Relaxed structures: Fm-3m Mg2Sn(111) on P3221 SiO2(01-11)

5 cells of Mg2Sn(111) on 3 of SiO2(01-11), with [10-1] along [2-1-10]; the film is strained by +2.3% and −0.5% in the plane and −0.2% along its normal. The learned potential PET-MAD placed the film on the substrate, for up to three pairs of terminations. DFT then relaxed up to 6 Å on each side of the interface, with the rest of the substrate held and the rest of the film rigid, and the same atoms of each slab alone.

The interface (60 Mg, 108 O, 54 Si and 30 Sn atoms), relaxed in r2SCAN+rVV10:
252
Lattice="4.874 0 0 -2.437 20.5212 0 0 0 56" pbc="T T F"
O 3.545 5.478 7.176
O 1.108 12.318 7.176
O -1.329 19.159 7.176
O 1.809 3.472 7.975
O -0.628 10.313 7.975
O 1.808 17.153 7.975
Si 2.731 4.816 8.29
Si 0.294 11.656 8.29
Si -2.143 18.496 8.29
O -0.113 1.616 8.44
O 2.324 8.456 8.44
O -0.113 15.297 8.44
Si 1.31 2.265 8.86
Si 3.747 9.106 8.86
Si 1.31 15.946 8.86
O 2.303 0.99 8.989
O -0.134 7.83 8.989
O 2.303 14.671 8.989
Si 3.807 0.562 9.145
O 1.646 5.864 9.079
Si 1.37 7.403 9.145
O -0.791 12.705 9.079
Si -1.067 14.243 9.145
O 1.646 19.545 9.079
O 3.58 4.306 9.648
O 1.143 11.146 9.648
O -1.294 17.987 9.648
O 1.1 2.708 10.421
O 3.537 9.549 10.421
O 1.1 16.389 10.421
O 4.152 0.84 11.091
O 1.715 7.68 11.091
O -0.722 14.52 11.091
Si 3.594 4.703 11.179
Si 1.157 11.543 11.179
Si -1.28 18.384 11.179
O -0.288 5.973 11.463
O 2.149 12.813 11.463
O -0.288 19.654 11.463
Si 0.173 2.236 11.613
Si 2.61 9.077 11.613
Si 0.173 15.917 11.613
O 2.179 5.136 11.814
O -0.258 11.977 11.814
O 2.179 18.817 11.814
O 4.017 3.386 12.042
Si 1.16 6.329 12.033
O 1.58 10.226 12.042
Si -1.277 13.17 12.033
O -0.857 17.067 12.042
Si 1.16 20.01 12.033
O 1.107 1.922 12.869
O 3.544 8.762 12.869
O 1.107 15.603 12.869
O 1.107 6.646 13.609
O -1.33 13.487 13.609
O 1.107 20.327 13.609
Si 1.132 2.183 14.464
Si 3.569 9.024 14.464
Si 1.132 15.864 14.464
O 4.112 5.115 14.612
O 1.675 11.955 14.612
O -0.762 18.796 14.612
O 2.092 3.445 14.785
O -0.345 10.285 14.785
O 2.092 17.125 14.785
Si 0.173 6.402 14.9
Si 2.61 13.243 14.9
Si 0.173 20.083 14.9
O 4.529 2.519 15.015
O 2.092 9.36 15.015
O -0.345 16.2 15.015
O 1.675 0.849 15.187
O -0.762 7.689 15.187
O 1.675 14.53 15.187
Si 3.569 3.78 15.335
Si 1.132 10.621 15.335
Si -1.305 17.461 15.335
O 1.107 6.158 16.19
O -1.33 12.998 16.19
O 1.107 19.839 16.19
O 3.544 4.042 16.931
O 1.107 10.882 16.931
O -1.33 17.723 16.931
Si 1.132 6.419 17.786
Si -1.305 13.259 17.786
Si 1.132 20.1 17.786
O 1.675 2.51 17.934
O -0.762 9.351 17.934
O 1.675 16.191 17.934
O 4.529 0.84 18.106
O 2.092 7.68 18.106
O -0.345 14.521 18.106
Si 2.61 3.797 18.221
Si 0.173 10.638 18.221
Si 2.61 17.478 18.221
O -0.345 6.755 18.336
O 2.092 13.595 18.336
O -0.345 20.436 18.336
O 1.675 5.085 18.508
O -0.762 11.925 18.508
O 1.675 18.765 18.508
Si 1.132 1.176 18.657
Si 3.569 8.016 18.657
Si 1.132 14.857 18.657
O 3.544 3.553 19.512
O 1.107 10.394 19.512
O -1.33 17.234 19.512
O 1.107 1.437 20.252
O 3.544 8.277 20.252
O 1.107 15.118 20.252
Si 3.588 3.831 21.106
Si 1.152 10.671 21.098
Si -1.363 17.501 21.108
O 1.55 20.423 21.088
O 1.689 6.782 21.243
O -0.7 13.602 21.321
O -0.322 5.095 21.41
O 2.107 11.951 21.376
O -0.421 18.762 21.42
Si 0.081 1.145 21.459
O 2.107 4.176 21.63
Si 2.629 8.054 21.571
O -0.329 10.997 21.645
Si 0.193 14.925 21.571
O 2.023 17.842 21.634
O 4.12 2.477 21.793
O 1.716 9.364 21.842
O -0.8 16.169 21.827
Si 1.062 19.125 21.924
Si 1.157 5.436 21.961
Si -1.294 12.25 21.958
O 0.914 0.702 22.754
O 3.505 7.83 22.915
O 1.137 14.781 22.889
O 1.169 5.731 23.546
O 1.046 19.466 23.498
O -1.375 12.464 23.551
O 2.434 2.196 24.176
Si 1.241 1.147 24.251
O 4.207 4.072 24.315
Si 3.611 8.022 24.525
Si 1.376 14.935 24.472
Si 0.23 5.325 24.804
O 2.483 16.024 24.841
O -0.437 17.726 24.763
O -0.257 9.255 24.855
O 1.779 10.889 24.905
Si 2.742 12.181 24.936
Si 0.355 19.139 24.936
O -0.068 1.617 25.119
O 1.7 13.463 25.149
O -0.825 20.322 25.133
Si 3.573 2.823 25.221
O -0.658 6.668 25.188
O 2.174 8.323 25.225
O -0.004 15.181 25.331
Si 1.153 9.554 25.635
Si -1.034 16.504 25.667
O -1.067 12.146 26.122
O 1.347 19.218 26.147
O 1.036 5.041 26.153
Mg 0.132 0.052 26.607
Mg 0.21 13.584 26.703
Mg 2.129 3.692 27.178
Mg 0.602 6.478 27.473
Mg 3.276 11.346 27.865
Sn -1.047 16.951 28.247
Sn 0.83 9.802 28.291
Sn 2.931 14.092 28.711
Sn 0.691 1.664 28.752
Sn 3.055 5.76 28.869
Mg 3.124 8.429 29.497
Mg 1.452 16.437 29.515
Mg 3.103 0.717 29.639
Mg 0.506 4.345 29.748
Mg 0.575 12.737 29.681
Mg 0.585 1.64 31.587
Mg 2.974 5.744 31.647
Mg 2.99 14.005 31.606
Mg 0.572 9.851 31.652
Mg 0.486 18.137 31.874
Sn 2.977 0.305 32.59
Sn 0.54 4.41 32.59
Sn 2.977 8.514 32.59
Sn 0.54 12.618 32.59
Sn -1.897 16.722 32.59
Mg 2.976 3.049 33.555
Mg 0.539 7.154 33.555
Mg 2.976 11.258 33.555
Mg 0.539 15.362 33.555
Mg -1.898 19.466 33.555
Mg 2.978 0.298 35.504
Mg 0.541 4.402 35.504
Mg 2.978 8.506 35.504
Mg 0.541 12.61 35.504
Mg -1.896 16.715 35.504
Sn 2.977 3.042 36.47
Sn 0.54 7.146 36.47
Sn 2.977 11.25 36.47
Sn 0.54 15.354 36.47
Sn -1.897 19.459 36.47
Mg 0.539 1.681 37.435
Mg 2.976 5.785 37.435
Mg 0.539 9.89 37.435
Mg 2.976 13.994 37.435
Mg 0.539 18.098 37.435
Mg 2.978 3.034 39.384
Mg 0.541 7.138 39.384
Mg 2.978 11.242 39.384
Mg 0.541 15.346 39.384
Mg -1.896 19.451 39.384
Sn 0.54 1.674 40.35
Sn 2.977 5.778 40.35
Sn 0.54 9.882 40.35
Sn 2.977 13.986 40.35
Sn 0.54 18.09 40.35
Mg 2.976 0.313 41.315
Mg 0.539 4.417 41.315
Mg 2.976 8.522 41.315
Mg 0.539 12.626 41.315
Mg -1.898 16.73 41.315
Mg 0.541 1.666 43.264
Mg 2.978 5.77 43.264
Mg 0.541 9.874 43.264
Mg 2.978 13.978 43.264
Mg 0.541 18.083 43.264
Sn 2.977 0.305 44.231
Sn 0.54 4.41 44.231
Sn 2.977 8.514 44.231
Sn 0.54 12.618 44.231
Sn -1.897 16.722 44.231
Mg 2.979 3.054 45.228
Mg 0.542 7.158 45.228
Mg 2.979 11.262 45.228
Mg 0.542 15.367 45.228
Mg -1.895 19.471 45.228
Mg 2.981 0.309 47.116
Mg 0.544 4.413 47.116
Mg 2.981 8.518 47.116
Mg 0.543 12.622 47.116
Mg -1.893 16.726 47.116
Sn 2.974 3.047 48.2
Sn 0.537 7.151 48.2
Sn 2.974 11.255 48.2
Sn 0.537 15.36 48.2
Sn -1.9 19.464 48.2
Mg 0.537 1.69 48.823
Mg 2.974 5.795 48.823
Mg 0.537 9.899 48.823
Mg 2.974 14.003 48.823
Mg 0.537 18.108 48.823

The strained slab of Fm-3m Mg2Sn(111) alone (60 Mg and 30 Sn atoms), relaxed in r2SCAN+rVV10:
90
Lattice="4.874 0 0 -2.437 20.5212 0 0 0 34.56" pbc="T T F"
Mg 2.966 3.018 6.869
Mg 0.528 7.121 6.869
Mg 2.963 11.223 6.869
Mg 0.525 15.33 6.868
Mg -1.909 19.433 6.869
Sn 0.526 1.661 7.49
Sn 2.964 5.765 7.491
Sn 0.526 9.868 7.491
Sn 2.963 13.973 7.49
Sn 0.527 18.077 7.49
Mg 2.97 0.292 8.572
Mg 0.533 4.397 8.572
Mg 2.97 8.501 8.573
Mg 0.53 12.605 8.572
Mg -1.903 16.71 8.573
Mg 0.533 1.654 10.456
Mg 2.97 5.758 10.456
Mg 0.533 9.862 10.457
Mg 2.969 13.966 10.457
Mg 0.533 18.07 10.456
Sn 2.966 0.298 11.459
Sn 0.529 4.402 11.459
Sn 2.966 8.506 11.459
Sn 0.529 12.61 11.459
Sn -1.908 16.715 11.459
Mg 2.965 3.042 12.424
Mg 0.528 7.146 12.424
Mg 2.965 11.25 12.424
Mg 0.528 15.354 12.424
Mg -1.909 19.458 12.424
Mg 2.967 0.29 14.373
Mg 0.53 4.394 14.373
Mg 2.967 8.498 14.373
Mg 0.53 12.602 14.373
Mg -1.907 16.707 14.373
Sn 2.966 3.034 15.34
Sn 0.529 7.138 15.34
Sn 2.966 11.242 15.34
Sn 0.529 15.347 15.34
Sn -1.908 19.451 15.34
Mg 0.528 1.673 16.304
Mg 2.965 5.778 16.304
Mg 0.528 9.882 16.304
Mg 2.965 13.986 16.304
Mg 0.528 18.09 16.304
Mg 2.967 3.026 18.253
Mg 0.53 7.13 18.253
Mg 2.967 11.234 18.253
Mg 0.53 15.338 18.253
Mg -1.907 19.443 18.253
Sn 0.529 1.666 19.22
Sn 2.966 5.77 19.22
Sn 0.529 9.874 19.22
Sn 2.966 13.978 19.22
Sn 0.529 18.083 19.22
Mg 2.965 0.305 20.184
Mg 0.528 4.41 20.184
Mg 2.965 8.514 20.184
Mg 0.528 12.618 20.184
Mg -1.909 16.722 20.184
Mg 0.53 1.658 22.133
Mg 2.967 5.762 22.133
Mg 0.53 9.866 22.133
Mg 2.967 13.971 22.133
Mg 0.53 18.075 22.133
Sn 2.966 0.298 23.1
Sn 0.529 4.402 23.1
Sn 2.966 8.506 23.1
Sn 0.529 12.61 23.1
Sn -1.908 16.715 23.1
Mg 2.968 3.046 24.098
Mg 0.531 7.15 24.098
Mg 2.968 11.254 24.098
Mg 0.531 15.359 24.098
Mg -1.906 19.463 24.098
Mg 2.969 0.301 25.985
Mg 0.532 4.405 25.985
Mg 2.969 8.51 25.985
Mg 0.532 12.614 25.985
Mg -1.905 16.718 25.985
Sn 2.962 3.039 27.069
Sn 0.525 7.143 27.069
Sn 2.962 11.248 27.069
Sn 0.525 15.352 27.069
Sn -1.912 19.456 27.069
Mg 0.526 1.683 27.692
Mg 2.963 5.787 27.692
Mg 0.526 9.891 27.692
Mg 2.963 13.995 27.692
Mg 0.526 18.1 27.692
